Relaxed structures from a DFT study of 3-hexyne adsorbed on α-cristobalite SiO2(101) with 2.4 OSiMe3 and 2.4 OH per nm²

They can include metastable forms and reference structures, such as a clean host or a free molecule. Learned potentials proposed many of the starting structures, and made any amorphous part.

A slab (C18H58O64Si36), relaxed in r2SCAN+rVV10 with the first 40 atoms held:
176
Lattice="12.8567 0 0 -2.0524 12.6918 0 0 0 36" pbc="T T F"
H 7.08 2.814 5
H 3.353 5.987 5
H -0.375 9.16 5
H 8.755 12.333 5
H 1.73 0.184 5.474
H 10.859 3.357 5.474
H 7.132 6.53 5.474
H 3.405 9.703 5.474
O 5.86 1.102 6.332
O 2.133 4.275 6.332
O 11.262 7.448 6.332
O 7.535 10.621 6.332
Si 6.589 2.542 6.355
Si 2.862 5.715 6.355
Si -0.866 8.888 6.355
Si 8.264 12.061 6.355
Si 2.254 0.294 6.843
O 9.267 0.518 6.773
Si 11.383 3.467 6.843
O 5.539 3.691 6.773
Si 7.656 6.64 6.843
O 1.812 6.864 6.773
Si 3.929 9.813 6.843
O 10.941 10.037 6.773
O 0 2.816 6.898
O 9.129 5.989 6.898
O 5.402 9.162 6.898
O 1.675 12.335 6.898
Si 5.232 0.017 7.345
O 2.383 1.84 7.29
Si 1.505 3.19 7.345
O 11.512 5.013 7.29
Si 10.634 6.363 7.345
O 7.785 8.186 7.29
Si 6.907 9.536 7.345
O 4.058 11.358 7.29
O 7.806 2.577 7.414
O 4.078 5.75 7.414
O 0.351 8.923 7.414
O 9.48 12.096 7.414
Si 9.103 1.725 7.833
Si 5.376 4.892 7.848
Si 1.645 8.067 7.838
O 10.412 2.67 7.865
O 6.682 5.845 7.865
O 2.957 9.011 7.867
Si 10.78 11.234 7.855
O -0.774 12.191 7.865
O 5.27 0.63 8.837
O 1.549 3.807 8.84
O 10.712 6.99 8.829
O 6.908 10.147 8.858
O 8.867 1.15 9.314
O 5.179 4.309 9.339
O 1.394 7.477 9.317
O 10.611 10.628 9.345
O 9.595 5.058 10.192
Si 4.828 0.201 10.332
O 0.509 1.877 10.271
Si 1.129 3.367 10.335
Si 10.25 6.533 10.303
O 5.816 8.244 10.26
O 2.119 11.414 10.252
Si 6.48 9.715 10.36
O 11.09 0.624 10.626
O 3.589 6.892 10.64
Si 9.591 1.191 10.751
O 7.354 3.79 10.758
Si 5.843 4.348 10.812
Si 2.099 7.502 10.764
O 9.131 7.565 10.831
Si -1.618 10.67 10.839
O 3.74 1.258 10.876
O 0.001 4.38 10.899
O -0.106 10.101 10.86
O 5.398 10.723 11.024
O 6.118 0.253 11.299
Si 12.548 0.899 11.271
O 2.391 3.448 11.332
Si 8.857 4.093 11.266
O 11.496 6.565 11.326
Si 5.044 7.228 11.255
Si 1.412 10.427 11.324
O 9.655 2.692 11.365
O 5.893 5.864 11.396
O 2.208 9.006 11.361
O 7.755 9.723 11.351
O -1.595 12.182 11.406
O 8.74 0.245 11.726
O 4.971 3.425 11.797
Si -0.103 5.687 11.845
O 1.238 6.588 11.771
Si 9.003 8.823 11.841
O 10.337 9.735 11.802
Si 3.621 2.533 11.859
Si 5.313 12.102 11.879
O 8.902 4.76 12.748
O 4.91 7.867 12.748
O 1.537 11.193 12.733
O 12.443 1.524 12.765
H 4.392 8.679 12.79
H 12.07 2.405 12.867
H 8.501 5.629 12.855
H 7.478 2.295 13.337
O 8.778 8.222 13.313
O 3.37 2.056 13.367
O -0.304 5.22 13.371
O 5.146 11.854 13.463
H -0.051 8.206 13.635
H 1.31 10.819 13.599
H 11.059 7.995 13.787
H 5.869 1.86 13.904
H 9.991 0.281 14.032
H 3.439 5.051 14.122
H -0.686 12.246 14.094
C 6.919 1.905 14.192
H 6.456 6.398 14.236
H 6.003 9.471 14.186
H -1.491 10.681 14.212
C -0.849 7.855 14.299
H 2.741 8.53 14.404
H 0.755 3.379 14.548
H 4.956 4.307 14.625
H 3.698 9.986 14.65
H 7.35 10.536 14.559
Si 7.578 0.238 14.692
Si -0.508 6.092 14.778
Si 8.04 8.211 14.8
C -1.262 11.599 14.756
Si 3.119 2.701 14.873
C 3.895 4.397 14.872
C 6.846 9.616 14.857
C 9.425 0.41 14.957
H 0.888 1.695 15.036
H 7.028 2.633 15.001
H 7.889 5.725 15.041
C 7.196 6.568 15.023
H 10.656 12.106 14.988
H 10.074 5.187 15.117
C 3.005 9.295 15.145
C 1.291 2.695 15.207
H 1.889 6.499 15.209
H -0.829 8.499 15.179
H 9.634 1.422 15.319
C 1.797 10.024 15.503
C 10.999 5.202 15.696
H 7.762 12.401 15.698
H 11.309 4.163 15.841
H 3.816 4.895 15.841
C 1.045 6.136 15.799
C 0.779 10.615 15.777
H 3.781 0.549 15.883
H 6.463 9.754 15.869
H 6.658 6.56 15.976
H 4.558 8.056 15.986
H 9.819 9.449 15.977
C -0.483 11.292 16.041
C 3.939 1.602 16.13
C 9.297 8.503 16.142
H 3.685 12.039 16.121
H 5.013 1.77 16.19
H 1.078 2.974 16.242
H 1.324 5.178 16.233
H 10.04 7.713 16.225
C 3.698 8.629 16.336
C 4.741 12.282 16.25
H 0.887 6.848 16.615
H 5.26 11.387 16.594
H -0.291 12.221 16.589
H 10.796 5.627 16.681
H -1.087 10.666 16.708
H 3.019 7.952 16.851
H 6.867 0.336 17.046
H 3.518 1.78 17.124
H 8.774 8.575 17.101
H 4.04 9.379 17.05

A slab (C18H58O64Si36), relaxed in r2SCAN+rVV10 with the first 40 atoms held:
176
Lattice="12.8567 0 0 -2.0524 12.6918 0 0 0 36" pbc="T T F"
H 7.08 2.814 5
H 3.353 5.987 5
H -0.375 9.16 5
H 8.755 12.333 5
H 1.73 0.184 5.474
H 10.859 3.357 5.474
H 7.132 6.53 5.474
H 3.405 9.703 5.474
O 5.86 1.102 6.332
O 2.133 4.275 6.332
O 11.262 7.448 6.332
O 7.535 10.621 6.332
Si 6.589 2.542 6.355
Si 2.862 5.715 6.355
Si -0.866 8.888 6.355
Si 8.264 12.061 6.355
Si 2.254 0.294 6.843
O 9.267 0.518 6.773
Si 11.383 3.467 6.843
O 5.539 3.691 6.773
Si 7.656 6.64 6.843
O 1.812 6.864 6.773
Si 3.929 9.813 6.843
O 10.941 10.037 6.773
O 0 2.816 6.898
O 9.129 5.989 6.898
O 5.402 9.162 6.898
O 1.675 12.335 6.898
Si 5.232 0.017 7.345
O 2.383 1.84 7.29
Si 1.505 3.19 7.345
O 11.512 5.013 7.29
Si 10.634 6.363 7.345
O 7.785 8.186 7.29
Si 6.907 9.536 7.345
O 4.058 11.358 7.29
O 7.806 2.577 7.414
O 4.078 5.75 7.414
O 0.351 8.923 7.414
O 9.48 12.096 7.414
Si 9.104 1.725 7.831
Si 5.376 4.892 7.846
Si 1.647 8.066 7.84
O 10.412 2.671 7.866
O 6.681 5.846 7.865
O 2.957 9.012 7.867
Si 10.78 11.234 7.857
O -0.775 12.191 7.865
O 5.278 0.647 8.829
O 1.553 3.798 8.845
O 10.681 7.001 8.83
O 6.901 10.156 8.85
O 8.874 1.134 9.307
O 5.18 4.305 9.336
O 1.415 7.466 9.318
O 10.611 10.633 9.35
O 9.593 5.067 10.193
O 2.113 11.415 10.19
Si 4.82 0.201 10.314
O 0.498 1.88 10.287
Si 1.132 3.365 10.342
Si 10.24 6.546 10.313
O 5.829 8.243 10.265
Si 6.479 9.722 10.351
O 11.091 0.599 10.64
Si 9.594 1.177 10.745
O 3.604 6.898 10.678
O 7.362 3.779 10.751
Si 5.851 4.338 10.805
Si 2.113 7.51 10.77
Si -1.617 10.67 10.845
O 3.73 1.253 10.862
O 0.013 4.389 10.901
O 9.129 7.563 10.895
O -0.105 10.103 10.859
O 5.388 10.72 11.014
O 6.102 0.246 11.294
Si 12.546 0.892 11.284
O 9.675 2.684 11.337
O 2.393 3.439 11.344
Si 8.868 4.08 11.254
O 11.507 6.577 11.309
Si 5.069 7.229 11.272
O 2.216 9.022 11.337
O 7.764 9.756 11.323
Si 1.422 10.44 11.287
O 5.907 5.853 11.392
O -1.587 12.18 11.421
O 8.724 0.249 11.721
O 4.982 3.411 11.789
Si -0.099 5.701 11.839
O 1.241 6.604 11.778
O 10.338 9.74 11.816
Si 3.63 2.522 11.856
Si 8.986 8.853 11.865
Si 5.299 12.1 11.867
O 8.927 4.723 12.744
O 1.583 11.241 12.671
O 12.439 1.51 12.782
O 4.993 7.849 12.774
H 12.118 2.411 12.886
H 8.422 5.527 12.899
H 4.61 8.728 12.86
O 3.401 2.04 13.366
H 7.692 2.298 13.421
O -0.315 5.235 13.364
O 8.695 8.348 13.359
H 1.313 10.906 13.542
O 5.136 11.836 13.45
H -0.198 8.252 13.613
H 10.942 7.912 13.832
H 6.057 1.912 13.957
H 10.031 0.618 14.054
H 3.591 5.037 14.09
H 6.612 6.15 14.092
H 6.36 9.939 14.147
C 7.109 1.895 14.251
C -0.94 7.845 14.308
H -0.731 12.348 14.37
H 0.834 3.496 14.478
H -1.583 10.834 14.545
Si 7.665 0.172 14.686
H 5.058 4.239 14.655
Si -0.475 6.11 14.774
Si 7.933 8.121 14.812
C 9.52 0.145 14.894
Si 3.151 2.712 14.861
C 3.993 4.375 14.862
C 7.286 6.379 14.922
H 0.872 1.81 14.972
H 8.059 5.611 14.981
H 1.95 6.503 15.008
C 6.514 9.306 15.021
H 7.861 11.823 14.996
H 7.24 2.578 15.095
H 2.595 8.618 15.127
C -0.918 11.528 15.074
C 1.318 2.789 15.153
H 10.173 5.115 15.235
H -0.938 8.494 15.185
H 5.586 8.76 15.199
H 3.442 10.15 15.182
C 0.34 10.849 15.348
C 1.388 10.271 15.518
C 1.145 6.213 15.686
C 2.653 9.568 15.669
H 9.79 0.698 15.8
H 3.9 4.889 15.822
C 11.117 5.188 15.778
H 6.686 6.298 15.834
H 6.693 9.96 15.875
H 3.625 0.564 15.994
H 11.473 4.169 15.954
H 9.597 9.439 16.081
H 10.317 12.555 16.065
C 3.906 1.609 16.152
H 4.993 1.671 16.154
H 1.09 3.078 16.181
H 1.437 5.285 16.174
H 9.958 7.715 16.221
C 9.152 8.446 16.183
H 3.718 12.218 16.154
C -1.607 12.058 16.334
C 4.801 12.283 16.257
H 1.062 6.988 16.453
H 5.171 11.307 16.573
H 10.929 5.648 16.75
H 1.084 0.084 16.851
H 11.027 11.245 17.026
H 7.064 0.302 17.061
H 3.555 1.902 17.145
H 8.625 8.418 17.14
C 3.023 9.305 17.131
H 3.979 8.781 17.189
H 2.265 8.692 17.618
H 3.108 10.242 17.681

A slab (C18H58O64Si36), relaxed in r2SCAN+rVV10 with the first 40 atoms held:
176
Lattice="12.8567 0 0 -2.0524 12.6918 0 0 0 36" pbc="T T F"
H 7.08 2.814 5
H 3.353 5.987 5
H -0.375 9.16 5
H 8.755 12.333 5
H 1.73 0.184 5.474
H 10.859 3.357 5.474
H 7.132 6.53 5.474
H 3.405 9.703 5.474
O 5.86 1.102 6.332
O 2.133 4.275 6.332
O 11.262 7.448 6.332
O 7.535 10.621 6.332
Si 6.589 2.542 6.355
Si 2.862 5.715 6.355
Si -0.866 8.888 6.355
Si 8.264 12.061 6.355
Si 2.254 0.294 6.843
O 9.267 0.518 6.773
Si 11.383 3.467 6.843
O 5.539 3.691 6.773
Si 7.656 6.64 6.843
O 1.812 6.864 6.773
Si 3.929 9.813 6.843
O 10.941 10.037 6.773
O 0 2.816 6.898
O 9.129 5.989 6.898
O 5.402 9.162 6.898
O 1.675 12.335 6.898
Si 5.232 0.017 7.345
O 2.383 1.84 7.29
Si 1.505 3.19 7.345
O 11.512 5.013 7.29
Si 10.634 6.363 7.345
O 7.785 8.186 7.29
Si 6.907 9.536 7.345
O 4.058 11.358 7.29
O 7.806 2.577 7.414
O 4.078 5.75 7.414
O 0.351 8.923 7.414
O 9.48 12.096 7.414
Si 9.104 1.724 7.833
Si 5.376 4.892 7.846
Si 1.646 8.066 7.839
O 10.412 2.671 7.865
O 6.682 5.845 7.865
O 2.957 9.011 7.867
Si 10.78 11.234 7.855
O -0.775 12.191 7.865
O 5.269 0.654 8.826
O 1.549 3.801 8.844
O 10.687 6.988 8.837
O 6.916 10.149 8.853
O 8.88 1.135 9.311
O 5.179 4.309 9.336
O 1.405 7.468 9.317
O 10.607 10.632 9.346
O 9.627 5.044 10.213
O 5.854 8.216 10.245
O 2.115 11.408 10.174
Si 4.824 0.191 10.31
O 0.511 1.874 10.285
Si 1.142 3.36 10.344
Si 10.26 6.529 10.324
Si 6.497 9.697 10.349
O 11.101 0.6 10.642
O 3.609 6.899 10.642
O 7.37 3.791 10.736
Si 9.598 1.163 10.75
Si 5.855 4.337 10.803
Si 2.118 7.505 10.761
O -0.098 10.093 10.83
Si -1.608 10.663 10.835
O 3.738 1.231 10.888
O 0.029 4.38 10.925
O 9.143 7.538 10.908
O 5.393 10.685 11.004
O 6.119 0.225 11.269
Si 12.559 0.886 11.284
O 2.413 3.433 11.332
Si 8.871 4.069 11.264
O 11.528 6.57 11.321
Si 5.067 7.225 11.254
O 2.226 9.016 11.336
O 7.774 9.725 11.334
Si 1.425 10.432 11.271
O 9.66 2.664 11.361
O 5.895 5.847 11.405
O -1.577 12.171 11.416
O 8.735 0.211 11.711
O 4.999 3.394 11.782
O 1.264 6.598 11.78
O 10.355 9.726 11.804
Si 5.306 12.068 11.849
Si 3.641 2.515 11.86
Si -0.077 5.697 11.857
Si 9.009 8.834 11.872
O 4.96 7.879 12.742
O 1.565 11.234 12.654
O 12.463 1.507 12.78
O 8.909 4.711 12.755
H 4.492 8.72 12.793
H 12.129 2.404 12.879
H 8.393 5.51 12.904
H 7.465 2.229 13.264
O 3.404 2.063 13.381
O -0.279 5.239 13.386
O 8.756 8.337 13.377
O 5.122 11.805 13.429
H 1.449 10.849 13.539
H -0.108 8.204 13.756
H 6.534 6.254 13.896
H 11.005 7.964 13.868
H 5.904 1.849 13.987
H 3.306 5.123 13.969
C 6.979 1.867 14.173
H 6.173 9.728 14.157
H 7.928 12.163 14.197
H 9.865 1.216 14.34
H -1.681 10.692 14.27
H 4.883 4.477 14.434
C -0.912 7.821 14.396
H 0.002 12.58 14.479
Si 7.63 0.185 14.636
H 0.791 3.468 14.553
C 3.83 4.527 14.723
C 9.499 0.275 14.758
Si 3.145 2.798 14.848
Si -0.546 6.05 14.818
C 7.119 6.434 14.799
Si 7.948 8.103 14.805
H 2.636 8.433 14.8
H 0.907 1.765 14.95
H 7.821 5.61 14.947
H 7.185 2.601 14.958
H 3.712 9.808 14.968
H 10.49 12.172 14.951
H 10.05 5.067 15.079
C 6.722 9.466 15.059
C -1.655 11.364 15.129
C 1.315 2.748 15.182
H -0.923 8.444 15.291
C -0.257 11.947 15.336
H 1.829 6.495 15.37
C 2.875 9.285 15.447
H 7.232 10.364 15.414
C 1.735 10.188 15.485
C 0.806 10.962 15.478
H 6.412 6.398 15.634
H 11.313 4.03 15.732
H 3.769 5.061 15.674
C 10.973 5.068 15.66
H 9.842 0.214 15.795
H 5.999 9.174 15.825
C 0.966 6.097 15.904
H 4.006 0.774 16
H 10.886 10.807 16.011
H 3.755 12.068 16.107
C 4.051 1.851 16.173
H 5.103 2.131 16.23
H 1.09 2.973 16.227
H 9.881 7.385 16.216
C 9.132 8.172 16.238
C 4.823 12.263 16.222
H -0.256 12.602 16.213
H 1.246 5.136 16.33
H 9.644 9.133 16.284
H 5.305 11.347 16.564
H 10.758 5.413 16.673
H 0.748 6.78 16.73
H 4.117 8.062 16.729
C 3.305 8.785 16.828
H 6.992 0.322 17.008
H 3.6 2.048 17.15
H 8.555 8.059 17.161
H 2.476 8.297 17.339
H 3.648 9.615 17.447

A slab (C18H58O64Si36), relaxed in r2SCAN+rVV10 with the first 40 atoms held:
176
Lattice="12.8567 0 0 -2.0524 12.6918 0 0 0 36" pbc="T T F"
H 7.08 2.814 5
H 3.353 5.987 5
H -0.375 9.16 5
H 8.755 12.333 5
H 1.73 0.184 5.474
H 10.859 3.357 5.474
H 7.132 6.53 5.474
H 3.405 9.703 5.474
O 5.86 1.102 6.332
O 2.133 4.275 6.332
O 11.262 7.448 6.332
O 7.535 10.621 6.332
Si 6.589 2.542 6.355
Si 2.862 5.715 6.355
Si -0.866 8.888 6.355
Si 8.264 12.061 6.355
Si 2.254 0.294 6.843
O 9.267 0.518 6.773
Si 11.383 3.467 6.843
O 5.539 3.691 6.773
Si 7.656 6.64 6.843
O 1.812 6.864 6.773
Si 3.929 9.813 6.843
O 10.941 10.037 6.773
O 0 2.816 6.898
O 9.129 5.989 6.898
O 5.402 9.162 6.898
O 1.675 12.335 6.898
Si 5.232 0.017 7.345
O 2.383 1.84 7.29
Si 1.505 3.19 7.345
O 11.512 5.013 7.29
Si 10.634 6.363 7.345
O 7.785 8.186 7.29
Si 6.907 9.536 7.345
O 4.058 11.358 7.29
O 7.806 2.577 7.414
O 4.078 5.75 7.414
O 0.351 8.923 7.414
O 9.48 12.096 7.414
Si 9.105 1.725 7.832
Si 5.377 4.891 7.848
Si 1.647 8.068 7.839
Si 10.777 11.236 7.848
O 10.412 2.673 7.865
O 6.681 5.846 7.865
O 2.957 9.014 7.866
O -0.774 12.188 7.866
O 5.284 0.637 8.837
O 1.537 3.805 8.847
O 10.698 6.993 8.828
O 6.919 10.129 8.864
O 8.892 1.133 9.31
O 5.187 4.292 9.334
O 1.419 7.486 9.323
O 10.562 10.636 9.331
O 9.603 5.07 10.219
O 2.138 11.388 10.206
Si 4.843 0.173 10.318
O 0.483 1.886 10.267
Si 1.128 3.365 10.349
Si 10.259 6.546 10.313
O 5.88 8.22 10.318
Si 6.518 9.704 10.377
O 11.1 0.575 10.664
O 7.375 3.763 10.75
O 3.621 6.933 10.656
O -0.107 10.077 10.702
Si 9.608 1.177 10.75
Si 5.859 4.313 10.804
Si 2.126 7.52 10.77
Si -1.608 10.664 10.794
O 3.725 1.186 10.893
O 9.152 7.579 10.863
O 0.029 4.38 10.964
O 5.424 10.717 11.011
O 6.104 0.212 11.319
Si 12.569 0.876 11.273
O 9.699 2.685 11.337
O 2.409 3.404 11.328
Si 8.875 4.074 11.27
O 11.532 6.588 11.3
Si 5.08 7.209 11.295
Si 1.375 10.415 11.255
O 5.899 5.82 11.399
O 2.199 9.025 11.378
O 7.796 9.748 11.363
O -1.522 12.178 11.365
O 8.723 0.266 11.724
O 4.994 3.359 11.77
O 1.276 6.594 11.77
O 10.38 9.75 11.797
Si 3.635 2.486 11.853
Si -0.082 5.722 11.864
Si 9.041 8.846 11.864
Si 5.325 12.081 11.881
O 1.344 11.076 12.735
O 12.504 1.47 12.779
O 8.912 4.694 12.771
O 4.967 7.783 12.809
H 0.975 11.96 12.836
H 12.079 2.321 12.919
H 8.454 5.525 12.931
H 4.36 8.513 12.971
O 3.39 1.979 13.359
H 7.45 2.262 13.434
O -0.301 5.35 13.411
O 8.846 8.284 13.351
O 5.172 11.811 13.46
H 0.055 8.395 13.584
H 11.185 8.178 13.875
H 7.942 12.597 13.914
H 5.869 1.753 14.026
H 3.682 4.998 14.027
H 6.231 9.577 14.025
H 6.617 6.351 14.242
C 6.925 1.822 14.287
C -0.685 8.047 14.313
H 2.443 9.311 14.304
H 0.846 3.531 14.418
H 5.128 4.144 14.562
H 3.025 11.713 14.558
Si 7.648 0.154 14.71
H 9.758 1.441 14.732
H 4.171 9.523 14.694
C 9.516 0.374 14.776
Si 3.157 2.706 14.847
C 4.076 4.327 14.795
Si -0.299 6.291 14.791
Si 8.117 8.227 14.841
H 2.14 6.689 14.889
C 6.869 9.581 14.905
H 7.381 10.543 14.935
H 0.868 1.867 15.002
C 7.336 6.549 15.042
H 7.029 2.518 15.124
C 1.326 2.851 15.122
H 8.06 5.732 15.081
C 3.154 9.633 15.068
H -0.609 8.708 15.18
C 2.909 11.094 15.446
H 10.33 5.449 15.466
C 1.381 6.33 15.588
H 4.03 4.858 15.748
H 7.93 12.664 15.676
H 6.234 9.518 15.791
H 1.867 11.2 15.769
C 11.328 5.455 15.91
H 3.051 8.967 15.927
H 11.632 4.414 16.045
H 1.704 5.366 15.975
H 6.773 6.522 15.98
H 9.864 9.516 16.01
H 4.868 1.362 16.109
H 1.114 3.198 16.137
H 3.248 0.674 16.232
C 3.811 1.609 16.195
C 9.372 8.555 16.175
H 10.14 7.789 16.257
H 1.349 7.034 16.424
C 4.952 12.246 16.359
C 3.81 11.558 16.56
H 11.267 5.915 16.898
H 8.851 8.612 17.136
H 3.661 2.115 17.154
H 8.436 0.898 17.252
H 7.439 11.307 17.303
C 7.844 0.021 17.539
H 2.91 10.172 17.928
C 3.285 11.199 17.922
C 6.744 11.641 18.075
H 2.428 11.839 18.161
H 7.193 0.366 18.348
H 6.19 10.761 18.408
H 4.013 11.299 18.722
H 7.329 12.016 18.918

The free adsorbate (C6H10), relaxed in r2SCAN+rVV10:
16
C6H10
C 2.423 -1.566 0.779
C 1.786 -0.913 -0.452
C 0.557 -0.202 -0.14
C -0.456 0.379 0.156
C -1.691 1.083 0.461
C -2.521 1.393 -0.788
H 2.667 -0.815 1.53
H 3.34 -2.089 0.502
H 1.739 -2.284 1.231
H 1.58 -1.677 -1.208
H 2.5 -0.219 -0.909
H -2.286 0.485 1.158
H -1.457 2.015 0.987
H -1.955 2.016 -1.481
H -3.437 1.92 -0.518
H -2.791 0.474 -1.308
